Relaxed structures: Fddd Sc2S3(001) on P63/mmc MoTe2(0001)

3 cells of Sc2S3(001) on 10 of MoTe2(0001), with [110] along [1-100]; the film is strained by −1.8% and −3.6% in the plane and +1.5% along its normal. The learned potential PET-MAD placed the film on the substrate, for up to three pairs of terminations. DFT then relaxed up to 6 Å on each side of the interface, with the rest of the substrate held and the rest of the film rigid, and the same atoms of each slab alone.

The interface (40 Mo, 72 S, 48 Sc and 80 Te atoms), relaxed in r2SCAN+rVV10:
240
Lattice="0 6.1415 0 -17.7291 0 0 0 0 61.44" pbc="T T F"
Te -15.961 1.024 6.545
Te -12.415 1.024 6.545
Te -8.87 1.024 6.545
Te -5.324 1.024 6.545
Te -1.778 1.024 6.545
Te -14.188 4.094 6.545
Te -10.642 4.094 6.545
Te -7.097 4.094 6.545
Te -3.551 4.094 6.545
Te -0.005 4.094 6.545
Mo -14.19 2.048 8.334
Mo -10.644 2.048 8.334
Mo -7.099 2.048 8.334
Mo -3.553 2.048 8.334
Mo -0.007 2.048 8.334
Mo -15.963 5.119 8.334
Mo -12.417 5.119 8.334
Mo -8.871 5.119 8.334
Mo -5.326 5.119 8.334
Mo -1.78 5.119 8.334
Te -15.962 1.024 10.128
Te -12.416 1.024 10.128
Te -8.87 1.024 10.128
Te -5.325 1.024 10.128
Te -1.779 1.024 10.128
Te -14.189 4.094 10.128
Te -10.643 4.094 10.128
Te -7.098 4.094 10.128
Te -3.552 4.094 10.128
Te -0.006 4.094 10.128
Te -14.183 2.047 13.606
Te -10.637 2.047 13.606
Te -7.092 2.047 13.606
Te -3.546 2.047 13.606
Te 0 2.047 13.606
Te -15.956 5.118 13.606
Te -12.41 5.118 13.606
Te -8.865 5.118 13.606
Te -5.319 5.118 13.606
Te -1.773 5.118 13.606
Mo -15.956 1.024 15.401
Mo -12.41 1.024 15.401
Mo -8.865 1.024 15.401
Mo -5.319 1.024 15.401
Mo -1.773 1.024 15.401
Mo -14.183 4.094 15.401
Mo -10.637 4.094 15.401
Mo -7.092 4.094 15.401
Mo -3.546 4.094 15.401
Mo 0 4.094 15.401
Te -14.183 2.047 17.197
Te -10.637 2.047 17.197
Te -7.092 2.047 17.197
Te -3.546 2.047 17.197
Te 0 2.047 17.197
Te -15.956 5.118 17.197
Te -12.41 5.118 17.197
Te -8.865 5.118 17.197
Te -5.319 5.118 17.197
Te -1.773 5.118 17.197
Te -15.956 1.024 20.726
Te -12.41 1.024 20.726
Te -8.865 1.024 20.726
Te -5.319 1.024 20.726
Te -1.773 1.024 20.726
Te -14.183 4.094 20.726
Te -10.637 4.094 20.726
Te -7.092 4.094 20.726
Te -3.546 4.094 20.726
Te 0 4.094 20.726
Mo -14.183 2.047 22.521
Mo -10.637 2.047 22.521
Mo -7.092 2.047 22.521
Mo -3.546 2.047 22.521
Mo 0 2.047 22.521
Mo -15.956 5.118 22.521
Mo -12.41 5.118 22.521
Mo -8.865 5.118 22.521
Mo -5.319 5.118 22.521
Mo -1.773 5.118 22.521
Te -15.956 1.024 24.316
Te -12.41 1.024 24.316
Te -8.865 1.024 24.316
Te -5.319 1.024 24.316
Te -1.773 1.024 24.316
Te -14.183 4.094 24.316
Te -10.637 4.094 24.316
Te -7.092 4.094 24.316
Te -3.546 4.094 24.316
Te 0 4.094 24.316
Te -7.104 2.04 27.735
Te -3.524 2.048 27.723
Te -5.323 5.124 27.715
Te -17.692 2.071 27.815
Te -10.662 2.061 27.824
Te -15.937 5.132 27.844
Te -8.883 5.119 27.779
Te -1.724 5.126 27.765
Te -14.165 2.062 27.862
Te -12.416 5.136 27.851
Mo -5.307 1.03 29.514
Mo -7.069 4.082 29.527
Mo -3.548 4.109 29.494
Mo -15.953 1.036 29.631
Mo -8.853 1.035 29.564
Mo -1.773 1.036 29.552
Mo -17.721 4.109 29.626
Mo -10.625 4.109 29.615
Mo -12.393 1.028 29.66
Mo -14.18 4.116 29.653
Te -7.058 2.036 31.32
Te -3.555 2.089 31.295
Te -8.79 5.123 31.334
Te -5.306 5.129 31.312
Te -1.835 5.129 31.324
Te -0.036 2.037 31.408
Te -14.177 2.055 31.419
Te -10.59 2.071 31.422
Te -15.965 5.144 31.445
Te -12.385 5.108 31.455
S -3.891 1.03 34.49
S -12.698 1.166 34.491
S -15.694 3.108 34.478
S -6.785 3.25 34.49
S -9.836 5.131 34.501
S -0.834 5.292 34.503
Sc -17.166 1.152 34.613
Sc -11.24 3.131 34.614
Sc -5.335 5.208 34.614
S -15.683 0.114 36.304
Sc -11.259 0.083 36.27
S -6.809 0.089 36.306
Sc -2.373 0.092 36.28
Sc -14.197 2.139 36.272
S -9.773 2.138 36.313
Sc -5.336 2.14 36.251
S -0.895 2.147 36.315
Sc -17.134 4.201 36.265
S -12.715 4.168 36.307
Sc -8.296 4.192 36.278
S -3.858 4.191 36.304
S -12.699 1.106 38.135
S -3.884 1.128 38.122
S -15.696 3.178 38.131
S -6.782 3.155 38.123
S -9.794 5.219 38.131
S -0.869 5.205 38.128
Sc -17.147 1.123 38.207
Sc -11.247 3.161 38.208
Sc -5.333 5.212 38.205
Sc -11.241 0.095 40.009
Sc -5.332 2.142 40.009
Sc -17.151 4.19 40.009
S -15.704 0.116 40.061
S -6.779 0.074 40.062
S -0.87 2.121 40.062
S -9.794 2.163 40.061
S -12.689 4.168 40.062
S -3.884 4.21 40.061
Sc -8.289 1.118 41.847
Sc -2.379 3.165 41.847
Sc -14.198 5.212 41.847
Sc -17.151 1.119 41.917
S -12.683 1.099 41.887
S -3.89 1.137 41.887
S -6.773 3.146 41.887
S -15.71 3.184 41.887
Sc -11.241 3.166 41.917
S -9.8 5.232 41.887
Sc -5.331 5.214 41.917
S -0.864 5.193 41.887
S -15.644 0.081 43.705
S -6.841 0.112 43.703
S -9.734 2.128 43.705
S -0.931 2.159 43.703
S -12.751 4.206 43.703
S -3.825 4.175 43.705
Sc -11.242 0.096 43.77
Sc -5.333 2.143 43.77
Sc -17.152 4.19 43.77
Sc -8.288 1.117 45.595
Sc -2.378 3.165 45.595
Sc -14.198 5.212 45.595
S -12.688 1.103 45.663
S -3.887 1.135 45.663
S -6.778 3.15 45.663
S -15.707 3.183 45.663
S -9.797 5.23 45.663
S -0.869 5.197 45.663
Sc -2.377 0.094 47.447
Sc -14.197 2.141 47.447
Sc -8.287 4.188 47.447
S -15.638 0.074 47.479
Sc -11.244 0.093 47.521
S -6.846 0.113 47.478
S -9.728 2.122 47.479
Sc -5.334 2.14 47.521
S -0.936 2.16 47.478
Sc -17.154 4.188 47.521
S -12.755 4.207 47.478
S -3.819 4.169 47.479
S -12.75 1.14 49.304
S -3.826 1.097 49.306
S -15.645 3.145 49.306
S -6.84 3.187 49.304
S -9.736 5.192 49.306
S -0.931 5.234 49.304
Sc -8.287 1.117 49.357
Sc -2.377 3.164 49.357
Sc -14.197 5.211 49.357
Sc -2.378 0.095 51.144
Sc -14.198 2.142 51.144
Sc -8.288 4.189 51.144
S -15.649 0.09 51.246
S -6.835 0.101 51.247
S -9.74 2.137 51.246
S -0.925 2.148 51.247
S -12.745 4.196 51.247
S -3.83 4.184 51.246
S -12.712 1.115 53.013
S -3.87 1.124 53.011
S -15.689 3.171 53.011
S -6.803 3.162 53.013
S -9.78 5.219 53.011
S -0.893 5.209 53.013
Sc -17.157 1.119 53.118
Sc -8.291 1.121 53.126
Sc -11.247 3.166 53.118
Sc -2.381 3.169 53.126
Sc -14.2 5.216 53.126
Sc -5.337 5.214 53.118
Sc -2.382 0.098 54.657
Sc -14.201 2.145 54.657
Sc -8.292 4.192 54.657
S -15.619 0.191 54.922
S -0.964 2.045 54.924
S -9.709 2.238 54.922
S -12.784 4.092 54.924
S -3.799 4.285 54.922
S -6.874 6.14 54.924

The strained slab of Fddd Sc2S3(001) alone (72 S and 48 Sc atoms), relaxed in r2SCAN+rVV10:
120
Lattice="0 6.1415 0 -17.7291 0 0 0 0 33.6" pbc="T T F"
S -3.909 1.025 6.56
S -12.658 1.218 6.565
S -15.73 3.072 6.561
S -6.75 3.265 6.564
S -9.819 5.118 6.561
S -0.84 5.313 6.563
Sc -17.149 1.124 6.827
Sc -11.239 3.171 6.828
Sc -5.33 5.218 6.828
Sc -11.238 0.099 8.358
Sc -2.375 0.097 8.364
Sc -14.194 2.144 8.365
Sc -5.328 2.147 8.358
Sc -17.148 4.194 8.358
Sc -8.285 4.191 8.366
S -15.661 0.093 8.472
S -6.82 0.103 8.473
S -9.75 2.139 8.472
S -0.91 2.15 8.472
S -12.729 4.197 8.472
S -3.84 4.187 8.472
S -12.686 1.116 10.234
S -3.876 1.128 10.234
S -15.696 3.176 10.234
S -6.777 3.163 10.234
S -9.786 5.223 10.234
S -0.867 5.21 10.234
Sc -17.147 1.122 10.339
Sc -11.237 3.169 10.339
Sc -5.327 5.217 10.339
Sc -11.236 0.097 12.125
Sc -5.326 2.144 12.125
Sc -17.145 4.191 12.125
S -15.698 0.117 12.177
S -6.773 0.076 12.178
S -0.864 2.123 12.178
S -9.788 2.165 12.177
S -12.683 4.17 12.178
S -3.878 4.212 12.177
Sc -17.145 1.121 14.033
S -12.677 1.1 14.003
Sc -8.283 1.12 13.963
S -3.885 1.139 14.003
S -6.768 3.148 14.003
S -15.704 3.186 14.003
Sc -11.235 3.168 14.033
Sc -2.373 3.167 13.963
Sc -14.192 5.214 13.963
S -9.794 5.233 14.003
Sc -5.325 5.215 14.033
S -0.858 5.195 14.003
S -15.638 0.083 15.82
S -6.835 0.114 15.818
S -9.729 2.13 15.82
S -0.926 2.161 15.818
S -12.745 4.208 15.818
S -3.819 4.177 15.82
Sc -11.237 0.098 15.886
Sc -5.327 2.145 15.886
Sc -17.146 4.192 15.886
Sc -8.282 1.119 17.711
Sc -2.373 3.166 17.711
Sc -14.192 5.214 17.711
S -12.682 1.104 17.779
S -3.882 1.137 17.779
S -15.701 3.184 17.779
S -6.773 3.151 17.779
S -9.791 5.232 17.779
S -0.863 5.199 17.779
S -15.632 0.076 19.595
Sc -11.238 0.095 19.637
S -6.84 0.114 19.594
Sc -2.372 0.096 19.563
Sc -14.191 2.143 19.563
S -9.723 2.123 19.595
Sc -5.328 2.142 19.637
S -0.93 2.162 19.594
Sc -17.148 4.189 19.637
S -12.749 4.209 19.594
Sc -8.281 4.19 19.563
S -3.813 4.17 19.595
S -12.744 1.141 21.419
S -3.82 1.099 21.421
S -15.639 3.146 21.421
S -6.834 3.188 21.419
S -9.73 5.194 21.421
S -0.925 5.236 21.419
Sc -8.281 1.119 21.473
Sc -2.372 3.166 21.473
Sc -14.191 5.213 21.473
Sc -2.373 0.097 23.259
Sc -14.192 2.144 23.259
Sc -8.282 4.191 23.259
S -15.643 0.092 23.362
S -6.829 0.103 23.363
S -9.734 2.139 23.362
S -0.92 2.15 23.363
S -12.739 4.197 23.363
S -3.824 4.186 23.362
S -12.707 1.117 25.128
S -3.864 1.126 25.127
S -15.683 3.173 25.127
S -6.797 3.164 25.128
S -9.774 5.22 25.127
S -0.887 5.211 25.128
Sc -17.151 1.121 25.234
Sc -8.285 1.123 25.242
Sc -11.241 3.168 25.234
Sc -2.375 3.171 25.242
Sc -14.194 5.218 25.242
Sc -5.332 5.215 25.234
Sc -2.376 0.099 26.773
Sc -14.196 2.146 26.773
Sc -8.286 4.194 26.773
S -6.868 0 27.04
S -15.613 0.192 27.038
S -0.959 2.047 27.04
S -9.703 2.24 27.038
S -12.778 4.094 27.04
S -3.793 4.287 27.038
